Relaxed structures from a DFT study of the gas-phase addition WOF4 + NH3 → W(NH2)(OH)F4

They can include metastable forms and fragments. Learned potentials proposed many of the starting structures.

A free molecule (4 F, 3 H, 1 N, 1 O and 1 W atoms, singlet), relaxed in ωB97X-D3(BJ):
10
pbc="F F F"
W 0.001 -0.447 0.01
F -1.487 -0.35 -1.082
F 1.244 -0.29 1.369
F 0.69 -2.055 -0.719
F -0.949 -1.628 1.098
N -0.647 1.238 0.69
H -1.449 1.726 0.313
H -0.2 1.752 1.438
O 1.137 0.316 -1.274
H 1.661 -0.262 -1.844

The reactants' complex (4 F, 3 H, 1 N, 1 O and 1 W atoms, singlet), relaxed in ωB97X-D3(BJ):
10
pbc="F F F"
W 0.432 0.616 0.554
F 1.91 -0.445 0.138
F -1.215 1.483 0.427
F 0.63 1.211 -1.286
F 1.365 2.018 1.293
O -0.008 -0.301 1.908
N -0.655 -0.965 -0.616
H -1.624 -1.04 -0.319
H -0.624 -0.704 -1.598
H -0.211 -1.872 -0.5
